Relaxed crystal structures

Tl2SnGeTe4 (I-42m), relaxed in r2SCAN:
{"group": "I-42m", "cell": {"a": 8.54, "c": 7.4}, "sites": [["Ge", "2a", 0, 0, 0], ["Sn", "2b", 0, 0, 0.5], ["Tl", "4c", 0, 0.5, 0], ["Te", "8i", 0.1779, 0.1779, 0.2095]]}

Tl2BaGeTe4 (I-42m), relaxed in r2SCAN:
{"group": "I-42m", "cell": {"a": 8.225, "c": 8.428}, "sites": [["Ge", "2a", 0, 0, 0], ["Ba", "2b", 0, 0, 0.5], ["Tl", "4c", 0, 0.5, 0], ["Te", "8i", 0.185, 0.185, 0.18]]}

Cs2TlGeTe4 (C2), relaxed in r2SCAN:
{"group": "C2", "cell": {"a": 11.744, "b": 9.222, "c": 12.413, "beta": 98.9}, "sites": [["Tl", "2a", 0, 0, 0], ["Tl", "2b", 0, 0.6084, 0.5], ["Cs", "2a", 0, 0.5007, 0], ["Cs", "2b", 0, 0.0846, 0.5], ["Cs", "4c", 0.7813, 0.5234, 0.73], ["Ge", "4c", 0.7619, 0.0223, 0.7617], ["Te", "4c", 0.9629, 0.1639, 0.7975], ["Te", "4c", 0.7866, 0.8481, 0.937], ["Te", "4c", 0.7391, 0.8842, 0.5779], ["Te", "4c", 0.5947, 0.201, 0.765]]}

Tl2BaGeTe4 (P-421c), relaxed in r2SCAN:
{"group": "P-42_1c", "cell": {"a": 8.185, "c": 8.557}, "sites": [["Tl", "4d", 0, 0.5, 0.0765], ["Ba", "2a", 0, 0, 0], ["Ge", "2b", 0, 0, 0.5], ["Te", "8e", 0.1625, 0.2067, 0.324]]}

Tl2RaGeTe4 (P-421c), relaxed in r2SCAN:
{"group": "P-42_1c", "cell": {"a": 8.186, "c": 8.791}, "sites": [["Tl", "4d", 0, 0.5, 0.0889], ["Ra", "2a", 0, 0, 0], ["Ge", "2b", 0, 0, 0.5], ["Te", "8e", 0.1586, 0.2107, 0.3303]]}

RaTl2GePo4 (P-421c), relaxed in r2SCAN:
{"group": "P-42_1c", "cell": {"a": 8.312, "c": 8.97}, "sites": [["Tl", "4d", 0, 0.5, 0.0817], ["Ra", "2a", 0, 0, 0], ["Ge", "2b", 0, 0, 0.5], ["Po", "8e", 0.1639, 0.2156, 0.3262]]}

Tl2RaGeTe4 (P21/c), relaxed in r2SCAN:
{"group": "P2_1/c", "cell": {"a": 11.834, "b": 10.305, "c": 10.266, "beta": 90.54}, "sites": [["Ra", "4e", 0.0403, 0.2101, 0.9415], ["Tl", "4e", 0.441, 0.1966, 0.9259], ["Tl", "4e", 0.2812, 0.896, 0.5726], ["Ge", "4e", 0.2564, 0.0258, 0.2025], ["Te", "4e", 0.2503, 0.2785, 0.1839], ["Te", "4e", 0.239, 0.9261, 0.9716], ["Te", "4e", 0.0765, 0.9633, 0.3338], ["Te", "4e", 0.4371, 0.9665, 0.3304]]}

Tl2RaGeTe4 (I-42m), relaxed in r2SCAN:
{"group": "I-42m", "cell": {"a": 8.249, "c": 8.626}, "sites": [["Tl", "4c", 0, 0.5, 0], ["Ra", "2a", 0, 0, 0], ["Ge", "2b", 0, 0, 0.5], ["Te", "8i", 0.185, 0.185, 0.3253]]}

Tl2RaGeTe4 (P21/c), relaxed in r2SCAN:
{"group": "P2_1/n", "cell": {"a": 10.332, "b": 10.095, "c": 12.009, "beta": 88}, "sites": [["Ra", "4e", 0.2115, 0.9361, 0.0388], ["Tl", "4e", 0.1842, 0.9244, 0.4359], ["Tl", "4e", 0.896, 0.5748, 0.2234], ["Ge", "4e", 0.0277, 0.2019, 0.244], ["Te", "4e", 0.2795, 0.1783, 0.2491], ["Te", "4e", 0.9226, 0.9695, 0.2357], ["Te", "4e", 0.9836, 0.3329, 0.0644], ["Te", "4e", 0.9592, 0.3362, 0.4202]]}
